Relaxed surfaces of RaGa2O4 (P63)

Miller indices refer to the conventional cell with roughly a = 10.8 Å, c = 8.9 Å. A slab's termination, or an adsorbate's site, needn't be the most stable one. Unless it was free, the lattice is the bulk crystal's, which may come from another functional.

A (0001) slab (32 Ga, 64 O and 16 Ra atoms), relaxed in r2SCAN with the first 56 atoms held:
112
Lattice="10.8302 0 0 -5.4151 9.3793 0 0 0 32.4026" pbc="T T F"
Ga 2.736 1.457 12.477
Ga 8.201 1.641 12.477
Ga 5.309 6.281 12.477
O 1.703 2.978 12.574
O -3.688 6.415 12.574
O 1.985 9.365 12.574
Ga 0 6.253 12.686
O 4.496 1.629 12.981
O 7.172 3.079 12.981
O 4.578 4.671 12.981
O -0.771 4.659 13.2
O 1.766 6.383 13.2
O -0.995 7.717 13.2
O 1.891 0.06 13.303
O 9.833 1.607 13.303
O 4.522 7.712 13.303
Ga 0.108 3.056 13.504
Ga 5.415 3.126 13.469
Ga -2.822 7.758 13.504
Ga 2.715 7.945 13.504
Ra 5.42 0.124 15.232
O 0.674 2.908 15.25
Ra 2.813 4.623 15.232
Ra 8.012 4.632 15.232
O -3.234 7.341 15.25
O 2.56 8.51 15.25
O 5.415 3.126 15.339
Ra 0 0 15.409
Ga 0.106 3.098 16.993
Ga -2.785 7.738 16.993
Ga 2.679 7.923 16.993
O 3.431 0.014 17.09
O 9.103 2.964 17.09
O 3.712 6.401 17.09
Ga 5.415 3.126 17.202
O 0.838 4.708 17.498
O -1.757 6.3 17.498
O 0.919 7.751 17.498
O 6.411 1.662 17.717
O 3.649 2.997 17.717
O 6.186 4.721 17.717
O 0.893 1.667 17.82
O -4.418 7.772 17.82
O 3.524 9.319 17.82
Ga 2.701 1.435 18.02
Ga 8.237 1.621 18.02
Ga 0 6.253 17.986
Ga 5.307 6.323 18.02
Ra -2.597 4.748 19.749
Ra 2.602 4.756 19.749
Ra -0.005 9.255 19.749
O 2.855 0.87 19.766
O 8.649 2.038 19.766
O 4.741 6.472 19.766
Ra 0 0 19.926
O 0 6.253 19.855
O 3.49 0.057 8.109
O 9.036 2.994 8.109
O 3.719 6.328 8.109
Ga -0.048 3.099 8.309
Ga 2.755 7.788 8.309
Ga -2.707 7.871 8.309
O 0.765 4.655 8.55
O -1.766 6.389 8.55
O 1.001 7.714 8.55
Ga 5.415 3.126 8.72
O 0.914 1.687 8.751
O -4.411 7.744 8.751
O 3.497 9.327 8.751
O 6.404 1.678 8.927
O 3.667 2.994 8.927
O 6.175 4.706 8.927
Ga 0 6.253 8.933
Ga 2.699 1.437 9.003
Ga 8.237 1.619 9.003
Ga 5.31 6.324 9.003
O 2.786 0.804 10.746
O 8.741 2.01 10.746
Ra -2.538 4.739 10.731
Ra 2.58 4.812 10.731
O 4.719 6.564 10.746
Ra -0.042 9.208 10.731
O 0 6.253 10.826
Ra 0 0 10.899
Ga 2.741 1.449 21.51
Ga 8.205 1.649 21.51
Ga 5.299 6.281 21.51
O 7.357 0.016 21.69
O 1.751 3 21.69
Ga 0 6.253 21.73
O 7.138 6.363 21.69
O 4.525 1.605 21.947
O 7.178 3.117 21.947
O 4.542 4.658 21.947
O 1.889 0.051 22.342
O 9.841 1.61 22.342
O -0.77 4.655 22.26
O 1.769 6.385 22.26
O -0.999 7.719 22.26
O 4.515 7.717 22.342
Ga 5.415 3.126 22.497
Ga 0.128 3.053 22.67
Ga -2.835 7.742 22.67
Ga 2.707 7.963 22.67
Ra 5.575 0.182 24.075
Ra 2.785 4.46 24.075
Ra 7.885 4.738 24.075
Ra 0 0 24.331
O 5.415 3.126 24.322
O 0.691 2.91 24.388
O -3.24 7.326 24.388
O 2.549 8.522 24.388

A (10-10) slab (32 Ga, 64 O and 16 Ra atoms), relaxed in r2SCAN:
112
Lattice="9.0331 0 0 0 10.8302 0 0 0 34.7406" pbc="T T F"
Ra 8.848 8.755 7.791
O 7.364 0.194 7.873
Ra 9.008 2.102 7.919
O 1.456 10.572 7.878
O 8.915 5.157 8.82
Ga 1.743 0.156 9.607
O 2.209 1.958 9.606
O 6.724 3.421 9.581
O 1.658 7.405 9.589
Ga 7.213 10.788 9.649
Ga 1.35 5.682 9.743
Ga 7.401 5.025 9.825
O 7.149 8.944 9.862
O 8.976 0.422 10.193
O 4.459 7.429 10.613
Ga 2.797 8.137 10.886
O 2.574 9.955 10.892
O 6.275 0.801 10.993
O 1.989 4.623 11.009
Ga 6.169 7.953 10.985
Ga 6.058 2.613 11.113
Ga 2.568 2.827 11.131
O 7.049 6.247 11.052
O 4.331 2.935 11.645
O 6.965 3.435 12.529
O 1.834 2.001 12.643
O 2.355 7.407 12.564
Ra 4.313 0.092 12.739
Ra 8.817 0.13 12.712
Ra 4.486 5.523 12.678
O 6.038 8.663 12.707
Ra 0.019 5.474 13.025
O 8.83 8.342 13.598
Ga 1.594 8.206 14.026
Ga 7.072 8.151 14.122
Ga 1.63 2.762 14.292
Ga 7.074 2.828 14.257
O 2.383 4.431 14.287
O 2.142 9.934 14.281
O 6.655 1.028 14.363
O 6.959 6.336 14.444
O 8.867 3.107 14.661
O 1.596 7.072 15.502
O 6.196 3.723 15.623
O 4.328 6.157 15.554
Ga 2.609 5.545 15.729
O 6.763 9.084 15.692
Ga 6.251 0.012 15.842
O 2.115 1.766 15.756
Ga 6.045 5.55 15.813
Ga 2.568 10.827 15.812
O 4.41 10.827 16.033
Ra 4.348 2.612 17.344
O 2.349 4.656 17.326
Ra 8.834 8.002 17.344
O 1.946 9.967 17.296
O 6.866 0.76 17.415
Ra 8.865 2.803 17.397
O 6.463 6.278 17.445
Ra 4.317 8.244 17.397
O 8.926 5.418 18.707
Ga 1.734 5.403 18.898
Ga 7.085 5.419 18.928
Ga 1.529 10.696 18.928
O 6.632 3.649 18.985
O 2.246 7.162 19.049
Ga 7.126 10.7 19.012
O 1.68 1.693 19.118
O 6.113 9.174 19.238
O 8.845 10.089 19.187
O 4.35 2.308 20.079
O 2.442 9.909 20.296
Ga 6.146 2.654 20.448
O 2.139 4.387 20.378
O 6.9 0.984 20.454
Ga 2.558 2.587 20.483
O 6.659 6.311 20.459
Ga 2.555 8.095 20.618
Ga 6.11 8.039 20.715
O 4.313 7.903 21.143
Ra 4.535 10.772 21.716
Ra 4.3 5.285 22.029
Ra 8.83 5.323 22.002
O 1.522 7.582 22.033
O 6.351 3.415 22.097
Ra 9.002 10.722 22.063
O 2.448 1.98 22.212
O 6.871 8.838 22.177
O 8.848 2.48 23.096
Ga 7.084 2.589 23.609
Ga 1.542 2.802 23.628
O 6.506 0.792 23.731
O 1.758 4.614 23.748
O 2.533 9.998 23.689
O 7.091 6.291 23.849
Ga 1.653 8.292 23.755
Ga 7.314 8.108 23.854
O 8.976 8.816 24.128
O 4.46 4.993 24.548
Ga 2.884 0.39 24.916
O 2.632 7.301 24.879
Ga 5.867 10.564 24.998
O 6.726 3.457 25.134
Ga 6.26 5.259 25.134
Ga 2.696 5.458 25.092
O 2.207 1.994 25.16
O 6.174 8.84 25.152
O 4.399 0.258 25.921
Ra 4.492 3.313 26.822
O 2.847 5.221 26.868
O 5.973 5.674 26.863
Ra 4.331 7.49 26.949

A (0001) slab (32 Ga, 64 O and 16 Ra atoms), relaxed in r2SCAN with the first 56 atoms held:
112
Lattice="10.8302 0 0 -5.4151 9.3793 0 0 0 32.2579" pbc="T T F"
O 2.855 0.87 12.494
O 8.649 2.038 12.494
Ra -2.597 4.748 12.477
Ra 2.602 4.756 12.477
O 4.741 6.472 12.494
Ra -0.005 9.255 12.477
O 0 6.253 12.583
Ra 0 0 12.654
Ga 2.736 1.457 14.238
Ga 8.201 1.641 14.238
Ga 5.309 6.281 14.238
O 1.703 2.978 14.335
O -3.688 6.415 14.335
O 1.985 9.365 14.335
Ga 0 6.253 14.447
O 4.496 1.629 14.742
O 7.172 3.079 14.742
O 4.578 4.671 14.742
O -0.771 4.659 14.961
O 1.766 6.383 14.961
O -0.995 7.717 14.961
O 1.891 0.06 15.065
O 9.833 1.607 15.065
O 4.522 7.712 15.065
Ga 5.415 3.126 15.231
Ga 0.108 3.056 15.265
Ga -2.822 7.758 15.265
Ga 2.715 7.945 15.265
Ra 5.42 0.124 16.993
O 0.674 2.908 17.011
Ra 2.813 4.623 16.993
Ra 8.012 4.632 16.993
O -3.234 7.341 17.011
O 2.56 8.51 17.011
O 5.415 3.126 17.1
Ra 0 0 17.171
Ga 0.106 3.098 18.754
Ga -2.785 7.738 18.754
Ga 2.679 7.923 18.754
O 3.431 0.014 18.851
O 9.103 2.964 18.851
O 3.712 6.401 18.851
Ga 5.415 3.126 18.963
O 0.838 4.708 19.259
O -1.757 6.3 19.259
O 0.919 7.751 19.259
O 6.411 1.662 19.478
O 3.649 2.997 19.478
O 6.186 4.721 19.478
O 0.893 1.667 19.581
O -4.418 7.772 19.581
O 3.524 9.319 19.581
Ga 0 6.253 19.747
Ga 2.701 1.435 19.781
Ga 8.237 1.621 19.781
Ga 5.307 6.323 19.781
O 0.714 2.756 7.923
O -3.385 7.382 7.923
O 2.671 8.62 7.923
O 5.415 3.126 8.12
Ra 5.663 0.284 8.158
Ra 2.829 4.333 8.158
Ra 7.753 4.763 8.158
Ra 0 0 8.269
Ga 0.095 3.066 9.601
Ga -2.807 7.764 9.601
Ga 2.712 7.929 9.601
O 3.443 0.042 9.777
O 9.072 2.961 9.777
O 3.73 6.377 9.777
Ga 5.415 3.126 9.954
O 0.819 4.691 10.181
O -1.762 6.324 10.181
O 0.943 7.743 10.181
O 6.421 1.649 10.484
O 3.633 2.994 10.484
O 6.192 4.736 10.484
O 0.858 1.658 10.564
O -4.408 7.807 10.564
O 3.55 9.293 10.564
Ga 0 6.253 10.692
Ga 2.668 1.415 10.752
Ga 8.271 1.603 10.752
Ga 5.306 6.361 10.752
O 2.834 0.841 21.531
O 8.685 2.034 21.531
Ra -2.595 4.754 21.515
Ra 2.596 4.755 21.515
O 4.726 6.505 21.531
Ra 0 9.25 21.515
O 0 6.253 21.583
Ra 0 0 21.696
Ga 2.744 1.423 23.296
Ga 8.226 1.665 23.296
Ga 5.275 6.291 23.296
O 7.449 0.004 23.359
O 1.694 2.926 23.359
Ga 0 6.253 23.442
O 7.102 6.449 23.359
O 4.513 1.627 23.679
O 7.165 3.095 23.679
O 4.567 4.658 23.679
Ga 5.415 3.126 23.848
O -0.759 4.647 23.839
O 1.77 6.399 23.839
O -1.011 7.713 23.839
Ga 0.016 3.061 23.937
Ga -2.772 7.835 23.937
Ga 2.756 7.862 23.937
O 1.882 0.034 24.1
O 9.859 1.613 24.1
O 4.504 7.732 24.1

A (10-11) slab (32 Ga, 64 O and 16 Ra atoms), relaxed in r2SCAN with the first 45 atoms held:
112
Lattice="10.8302 0 0 5.4151 13.0218 0 0 0 28.6615" pbc="T T F"
Ga 2.63 6.179 12.001
O 12.533 12.706 12.12
O 1.757 0.04 12.343
O 13.685 9.911 12.257
O 6.334 6.538 12.356
O 11.828 6.776 12.573
Ga 5.523 0.386 12.735
Ga 10.83 0.413 12.662
Ra 2.597 2.719 12.887
Ra 8.228 2.713 12.893
Ra 5.41 9.182 12.933
O 9.127 5.283 12.998
Ra 10.83 9.395 12.975
Ga 8.201 11.676 12.977
Ga 13.566 11.543 13.105
O 15.326 12.017 13.349
O 3.658 5.493 13.362
O 9.833 12.225 13.596
Ga 5.415 5.798 13.746
Ga 10.723 5.872 13.722
O 10.83 1.709 14.008
O 6.09 1.49 14.096
O 7.4 10.551 14.195
O 6.253 4.346 14.466
O 11.601 4.507 14.615
O 12.721 11.11 14.67
O 10.156 7.19 14.877
O 5.415 7.094 15.093
Ga 5.522 2.836 15.22
O 3.688 2.807 15.383
Ga 10.83 3.002 15.351
O 9.064 3.265 15.811
O 4.42 9.799 15.79
O 9.937 9.866 15.868
Ga 8.13 10.173 15.851
Ga 13.423 10.038 15.98
Ra 5.42 12.495 16.014
Ra 2.818 5.936 16.06
Ra 8.017 5.942 16.054
O 12.558 8.426 16.242
Ra 10.83 12.528 16.228
Ga 10.724 8.262 16.265
Ga 5.415 8.387 16.435
O 0.995 2.304 16.737
O 7.181 8.837 16.716
O 2.279 5.422 8.489
O 5.401 1.27 8.643
O 9.334 2.563 8.677
O 6.183 11.869 8.766
O 9.188 9.157 8.958
O 11.133 11.67 9.019
Ra 7.9 0.072 9.331
Ga 10.723 10.016 9.264
Ra 5.278 6.332 9.436
O 14.531 10.118 9.39
Ga 5.468 10.427 9.365
Ra 8.51 12.9 9.416
Ga 2.581 3.965 9.508
O 1.683 2.34 9.601
Ga 8.441 3.771 9.779
O 4.409 3.86 9.792
Ra 10.876 6.331 9.759
Ga 10.715 2.341 9.964
O 7.908 5.539 10.025
Ga 5.379 2.353 10.095
O 11.825 8.896 10.174
O 6.351 9.058 10.213
O 7.116 2.746 10.541
Ga 8.187 9.184 10.498
Ga 13.594 9.126 10.603
O 10.028 3.881 10.781
O 3.501 7.47 11.015
O 10.053 1.054 11.142
O 2.027 4.7 11.131
O 8.671 10.71 11.439
O 4.603 1.379 11.495
O 8.877 7.86 11.578
Ga 8.076 6.235 11.8
O 7.953 11.817 16.697
O 6.304 2.277 16.823
Ga 2.834 2.558 16.981
Ga 8.114 2.388 17.158
O 13.01 11.038 17.513
O 8.973 0.819 17.684
O 10.017 7.244 17.659
O 4.597 7.551 17.825
O 3.523 4.046 17.863
O 3.222 1.194 18.2
Ga 8.179 12.454 18.398
Ga 13.59 12.433 18.593
O 7.896 3.471 18.722
O 12.678 6.196 18.756
O 7.292 6.506 19.174
Ga 10.961 6.641 19.185
O 9.587 11.567 19.162
Ga 8.344 5.073 19.335
Ga 5.523 7.123 19.342
Ra 8.646 9.011 19.325
O 6.602 12.072 19.289
O 6.645 0.101 19.371
Ra 13.338 8.851 19.365
Ra 11.294 2.486 19.514
Ra 5.231 2.601 19.452
Ga 3.023 4.973 19.483
Ga 5.466 10.738 19.64
O 14.648 11.402 19.742
O 10.062 5.107 19.757
O 5.775 8.993 19.959
O 4.53 5.849 20.147
O 10.957 8.166 20.153
Ga 11.058 11.822 20.245
O 2.516 3.529 20.418

A (11-20) slab (32 Ga, 64 O and 16 Ra atoms), relaxed in r2SCAN with the first 47 atoms held:
112
Lattice="9.0331 0 0 0 18.7585 0 0 0 26.0443" pbc="T T F"
O 6.818 4.721 10.901
O 4.351 12.287 10.997
Ga 2.605 12.435 11.564
Ga 6.094 12.477 11.565
Ra 4.333 0.124 11.667
Ga 2.571 3.126 11.672
O 4.44 3.126 11.672
Ga 6.303 3.126 11.672
Ra 4.511 9.379 11.672
Ra 9.027 9.379 11.672
Ga 1.787 15.632 11.672
Ga 7.087 15.632 11.672
O 8.956 15.632 11.672
Ra 8.85 18.634 11.677
Ga 1.578 6.281 11.778
Ga 7.121 6.323 11.78
O 8.867 6.472 12.346
O 2.301 14.038 12.442
O 2.082 4.671 12.509
O 2.082 1.629 12.591
O 2.404 7.712 12.565
O 2.404 10.987 12.669
O 2.301 17.097 12.667
O 6.818 2.997 13.438
O 6.191 6.401 13.375
O 6.191 12.343 13.399
O 6.599 15.679 13.429
O 6.921 9.319 13.563
O 6.191 0.014 13.656
O 8.867 11.417 13.853
O 8.867 0.87 14.232
Ra 4.333 4.623 14.274
Ga 1.578 11.02 14.302
Ga 7.121 11.001 14.265
Ra 8.85 14.127 14.269
Ga 7.121 1.435 14.386
Ga 1.578 1.457 14.351
Ga 2.605 7.945 14.372
Ga 6.094 7.923 14.408
Ra 8.85 4.756 14.485
O 4.351 8.51 14.527
Ra 4.333 14.011 14.49
Ga 2.605 17.137 14.494
Ga 6.094 17.117 14.457
O 4.351 16.721 14.906
O 1.675 9.365 15.102
O 2.404 0.06 15.196
O 6.417 6.336 8.067
O 6.329 3.06 8.243
O 6.734 12.486 8.258
O 6.459 15.637 8.296
O 8.938 2.188 8.354
O 7.308 18.616 8.525
Ra 8.372 4.871 8.584
O 5.8 9.527 8.654
O 8.758 10.239 8.665
Ra 4.669 13.86 8.712
Ga 7.158 1.612 8.86
Ra 4.539 4.587 8.946
Ra 8.513 14.217 8.887
Ga 6.043 7.782 9.034
Ga 6.981 10.856 8.98
Ga 6.237 17.26 9.011
O 4.425 17.871 8.951
Ga 1.365 1.662 9.116
Ga 1.268 10.862 9.158
Ga 2.797 17.335 9.241
Ga 2.621 7.789 9.484
O 2.399 9.548 9.629
O 1.736 18.737 9.622
O 4.273 7.261 9.674
O 2.263 3.009 9.854
O 1.442 6.527 9.917
O 1.653 12.421 9.92
O 2.283 15.749 9.85
O 6.867 7.789 10.732
O 6.962 1.669 10.782
O 7.041 11.08 10.868
O 6.594 14.086 10.866
O 6.453 17.15 10.9
O 1.762 3.044 15.24
O 2.208 6.341 15.163
O 2.091 12.491 15.258
O 1.524 15.893 15.304
O 7.143 11.08 16.147
O 6.908 17.146 16.148
O 7.162 1.808 16.239
O 6.552 7.802 16.242
O 6.663 14.134 16.341
O 4.354 2.637 16.359
O 6.351 4.822 16.474
Ga 6.016 3.083 16.651
Ga 6.181 12.456 16.719
Ga 7.27 6.303 16.842
O 4.493 12.065 16.838
Ga 7.467 15.645 16.914
Ga 2.545 3.035 16.971
O 8.989 6.143 17.015
Ga 1.903 6.247 17.034
Ga 2.601 12.482 17.072
Ra 4.127 9.359 17.226
Ga 1.739 15.658 17.2
Ra 0.293 18.751 17.202
Ra 4.18 18.669 17.27
Ra 0.217 9.376 17.351
O 2.747 14.21 17.501
O 2.651 4.718 17.575
O 2.234 7.816 17.805
O 8.955 15.549 17.792
O 2.29 17.225 17.847
O 2.162 1.562 17.882
O 2.057 10.989 17.868
